Relaxed structures from a DFT study of HI adsorbed on Si-terminated tetragonal WSi2(112)

They can include metastable forms and reference structures, such as a clean host or a free molecule. Learned potentials proposed many of the starting structures, and made any amorphous part.

A slab (HISi60W24), relaxed in rev-vdW-DF2 with the first 48 atoms held:
86
Lattice="12.8777 0 0 -3.2607 9.6582 0 0 0 25" pbc="T T F"
Si 3.079 3.092 6
Si 9.518 3.092 6
Si -0.154 6.311 6
Si 6.285 6.311 6
Si 3.051 9.531 6
Si 9.49 9.531 6
Si 5.51 2.3 6.67
Si 11.949 2.3 6.67
Si 2.276 5.519 6.67
Si 8.715 5.519 6.67
Si -0.957 8.739 6.67
Si 5.482 8.739 6.67
W 1.479 1.485 7.322
W 7.918 1.485 7.322
W 4.685 4.705 7.322
W 11.124 4.705 7.322
W 1.451 7.924 7.322
W 7.89 7.924 7.322
Si 3.887 0.671 7.973
Si 10.326 0.671 7.973
Si 0.654 3.89 7.973
Si 7.093 3.89 7.973
Si 3.86 7.109 7.973
Si 10.299 7.109 7.973
Si 3.085 3.098 8.643
Si 9.524 3.098 8.643
Si -0.148 6.317 8.643
Si 6.29 6.317 8.643
Si 3.057 9.537 8.643
Si 9.496 9.537 8.643
W 5.493 2.283 9.294
W 11.932 2.283 9.294
W 2.26 5.503 9.294
W 8.699 5.503 9.294
W -0.973 8.722 9.294
W 5.465 8.722 9.294
Si 1.462 1.468 9.946
Si 7.901 1.468 9.946
Si 4.668 4.688 9.946
Si 11.107 4.688 9.946
Si 1.435 7.907 9.946
Si 7.874 7.907 9.946
Si 3.893 0.676 10.616
Si 10.332 0.676 10.616
Si 0.66 3.896 10.616
Si 7.099 3.896 10.616
Si 3.866 7.115 10.616
Si 10.304 7.115 10.616
W 3.08 3.092 11.261
W 9.518 3.09 11.269
W -0.158 6.316 11.269
W 6.283 6.31 11.271
W 3.056 9.526 11.262
W 9.49 9.53 11.273
Si 5.508 2.299 11.873
Si 11.946 2.3 11.865
Si 2.275 5.52 11.87
Si 8.706 5.518 11.873
Si -0.96 8.737 11.873
Si 5.47 8.739 11.875
Si 1.467 1.459 12.791
Si 7.899 1.452 12.767
Si 4.664 4.673 12.757
Si 11.117 4.668 12.771
Si 1.425 7.906 12.78
Si 7.878 7.891 12.758
W 3.909 0.691 13.16
W 10.357 0.701 13.176
W 0.68 3.916 13.169
W 7.123 3.918 13.182
W 3.883 7.137 13.184
W 10.321 7.137 13.176
Si 3.077 3.044 13.88
Si 9.529 3.032 13.884
Si -0.174 6.289 13.881
Si 6.286 6.258 13.888
Si 3.046 9.487 13.882
Si 9.5 9.487 13.882
Si 5.638 2.236 14.357
Si 8.951 5.411 14.356
Si 2.379 5.474 14.351
Si 5.707 8.641 14.362
Si -0.734 2.213 14.469
Si -0.813 8.687 14.502
H -0.882 8.664 16.006
I 12.083 2.272 16.979

A slab (HISi60W24), relaxed in rev-vdW-DF2 with the first 48 atoms held:
86
Lattice="12.8777 0 0 -3.2607 9.6582 0 0 0 25" pbc="T T F"
Si 3.079 3.092 6
Si 9.518 3.092 6
Si -0.154 6.311 6
Si 6.285 6.311 6
Si 3.051 9.531 6
Si 9.49 9.531 6
Si 5.51 2.3 6.67
Si 11.949 2.3 6.67
Si 2.276 5.519 6.67
Si 8.715 5.519 6.67
Si -0.957 8.739 6.67
Si 5.482 8.739 6.67
W 1.479 1.485 7.322
W 7.918 1.485 7.322
W 4.685 4.705 7.322
W 11.124 4.705 7.322
W 1.451 7.924 7.322
W 7.89 7.924 7.322
Si 3.887 0.671 7.973
Si 10.326 0.671 7.973
Si 0.654 3.89 7.973
Si 7.093 3.89 7.973
Si 3.86 7.109 7.973
Si 10.299 7.109 7.973
Si 3.085 3.098 8.643
Si 9.524 3.098 8.643
Si -0.148 6.317 8.643
Si 6.29 6.317 8.643
Si 3.057 9.537 8.643
Si 9.496 9.537 8.643
W 5.493 2.283 9.294
W 11.932 2.283 9.294
W 2.26 5.503 9.294
W 8.699 5.503 9.294
W -0.973 8.722 9.294
W 5.465 8.722 9.294
Si 1.462 1.468 9.946
Si 7.901 1.468 9.946
Si 4.668 4.688 9.946
Si 11.107 4.688 9.946
Si 1.435 7.907 9.946
Si 7.874 7.907 9.946
Si 3.893 0.676 10.616
Si 10.332 0.676 10.616
Si 0.66 3.896 10.616
Si 7.099 3.896 10.616
Si 3.866 7.115 10.616
Si 10.304 7.115 10.616
W 3.077 3.09 11.271
W 9.514 3.096 11.27
W -0.15 6.306 11.263
W 6.285 6.311 11.274
W 3.051 9.529 11.269
W 9.492 9.531 11.261
Si 5.501 2.298 11.873
Si 11.947 2.3 11.87
Si 2.265 5.52 11.875
Si 8.712 5.518 11.873
Si -0.959 8.738 11.873
Si 5.479 8.739 11.865
Si 7.911 1.448 12.773
Si 1.459 1.454 12.758
Si 4.672 4.671 12.759
Si 11.097 4.686 12.78
Si 1.433 7.89 12.767
Si 7.879 7.898 12.791
W 3.917 0.699 13.182
W 10.353 0.696 13.169
W 0.677 3.918 13.184
W 7.116 3.917 13.175
W 3.89 7.14 13.176
W 10.32 7.13 13.161
Si 3.08 3.038 13.888
Si 9.498 3.069 13.881
Si -0.159 6.268 13.882
Si 6.294 6.266 13.882
Si 3.062 9.47 13.885
Si 9.489 9.482 13.88
Si 5.747 2.191 14.355
Si 12.053 2.254 14.351
Si 2.502 5.422 14.362
Si -0.827 8.674 14.356
Si 8.862 5.465 14.502
Si 5.679 8.649 14.469
H 8.792 5.442 16.006
I 5.615 8.712 16.978

A slab (HISi60W24), relaxed in rev-vdW-DF2 with the first 48 atoms held:
86
Lattice="12.8777 0 0 -3.2607 9.6582 0 0 0 25" pbc="T T F"
Si 3.079 3.092 6
Si 9.518 3.092 6
Si -0.154 6.311 6
Si 6.285 6.311 6
Si 3.051 9.531 6
Si 9.49 9.531 6
Si 5.51 2.3 6.67
Si 11.949 2.3 6.67
Si 2.276 5.519 6.67
Si 8.715 5.519 6.67
Si -0.957 8.739 6.67
Si 5.482 8.739 6.67
W 1.479 1.485 7.322
W 7.918 1.485 7.322
W 4.685 4.705 7.322
W 11.124 4.705 7.322
W 1.451 7.924 7.322
W 7.89 7.924 7.322
Si 3.887 0.671 7.973
Si 10.326 0.671 7.973
Si 0.654 3.89 7.973
Si 7.093 3.89 7.973
Si 3.86 7.109 7.973
Si 10.299 7.109 7.973
Si 3.085 3.098 8.643
Si 9.524 3.098 8.643
Si -0.148 6.317 8.643
Si 6.29 6.317 8.643
Si 3.057 9.537 8.643
Si 9.496 9.537 8.643
W 5.493 2.283 9.294
W 11.932 2.283 9.294
W 2.26 5.503 9.294
W 8.699 5.503 9.294
W -0.973 8.722 9.294
W 5.465 8.722 9.294
Si 1.462 1.468 9.946
Si 7.901 1.468 9.946
Si 4.668 4.688 9.946
Si 11.107 4.688 9.946
Si 1.435 7.907 9.946
Si 7.874 7.907 9.946
Si 3.893 0.676 10.616
Si 10.332 0.676 10.616
Si 0.66 3.896 10.616
Si 7.099 3.896 10.616
Si 3.866 7.115 10.616
Si 10.304 7.115 10.616
W 3.075 3.096 11.27
W 9.516 3.09 11.271
W -0.154 6.311 11.273
W 6.289 6.306 11.262
W 3.053 9.531 11.26
W 9.49 9.529 11.269
Si 5.508 2.3 11.87
Si 11.939 2.298 11.873
Si 2.273 5.518 11.873
Si 8.703 5.52 11.875
Si -0.96 8.739 11.865
Si 5.48 8.738 11.873
Si 1.472 1.448 12.772
Si 7.897 1.454 12.757
Si 4.658 4.686 12.78
Si 11.11 4.671 12.759
Si 1.44 7.898 12.791
Si 7.871 7.891 12.768
W 3.914 0.696 13.169
W 10.356 0.699 13.182
W 0.676 3.918 13.175
W 7.116 3.918 13.184
W 3.881 7.13 13.161
W 10.329 7.14 13.176
Si 9.519 3.038 13.887
Si 3.059 3.069 13.881
Si -0.145 6.267 13.881
Si 6.28 6.269 13.882
Si 3.049 9.483 13.879
Si 9.501 9.471 13.884
Si -0.695 2.192 14.356
Si 5.613 2.256 14.351
Si 8.938 5.424 14.362
Si 5.607 8.678 14.357
Si 2.419 5.468 14.502
Si -0.76 8.65 14.469
H 2.349 5.445 16.006
I -0.823 8.71 16.979

A slab (HISi60W24), relaxed in rev-vdW-DF2 with the first 48 atoms held:
86
Lattice="12.8777 0 0 -3.2607 9.6582 0 0 0 25" pbc="T T F"
Si 3.079 3.092 6
Si 9.518 3.092 6
Si -0.154 6.311 6
Si 6.285 6.311 6
Si 3.051 9.531 6
Si 9.49 9.531 6
Si 5.51 2.3 6.67
Si 11.949 2.3 6.67
Si 2.276 5.519 6.67
Si 8.715 5.519 6.67
Si -0.957 8.739 6.67
Si 5.482 8.739 6.67
W 1.479 1.485 7.322
W 7.918 1.485 7.322
W 4.685 4.705 7.322
W 11.124 4.705 7.322
W 1.451 7.924 7.322
W 7.89 7.924 7.322
Si 3.887 0.671 7.973
Si 10.326 0.671 7.973
Si 0.654 3.89 7.973
Si 7.093 3.89 7.973
Si 3.86 7.109 7.973
Si 10.299 7.109 7.973
Si 3.085 3.098 8.643
Si 9.524 3.098 8.643
Si -0.148 6.317 8.643
Si 6.29 6.317 8.643
Si 3.057 9.537 8.643
Si 9.496 9.537 8.643
W 5.493 2.283 9.294
W 11.932 2.283 9.294
W 2.26 5.503 9.294
W 8.699 5.503 9.294
W -0.973 8.722 9.294
W 5.465 8.722 9.294
Si 1.462 1.468 9.946
Si 7.901 1.468 9.946
Si 4.668 4.688 9.946
Si 11.107 4.688 9.946
Si 1.435 7.907 9.946
Si 7.874 7.907 9.946
Si 3.893 0.676 10.616
Si 10.332 0.676 10.616
Si 0.66 3.896 10.616
Si 7.099 3.896 10.616
Si 3.866 7.115 10.616
Si 10.304 7.115 10.616
W 3.076 3.089 11.27
W 9.516 3.089 11.273
W -0.158 6.308 11.271
W 6.285 6.308 11.276
W 3.049 9.529 11.273
W 9.487 9.527 11.273
Si 5.504 2.299 11.881
Si 11.944 2.301 11.879
Si 2.269 5.518 11.883
Si 8.711 5.516 11.882
Si -0.961 8.738 11.881
Si 5.473 8.743 11.868
Si 7.888 7.894 12.745
Si 1.466 1.454 12.763
Si 7.905 1.455 12.762
Si 4.667 4.672 12.757
Si 11.112 4.673 12.762
Si 1.437 7.891 12.762
W 3.918 0.705 13.179
W 10.36 0.706 13.18
W 0.685 3.924 13.182
W 7.124 3.923 13.181
W 3.886 7.14 13.163
W 10.329 7.143 13.179
Si 3.091 3.049 13.888
Si 9.527 3.045 13.891
Si -0.143 6.27 13.888
Si 6.285 6.257 13.891
Si 3.064 9.479 13.891
Si 9.5 9.486 13.89
Si -0.714 2.205 14.38
Si 5.728 2.198 14.386
Si 2.502 5.421 14.394
Si 8.936 5.42 14.385
Si 5.726 8.618 14.361
Si -0.751 8.652 14.386
H 3.801 6.833 16.222
I 4.637 7.625 17.439
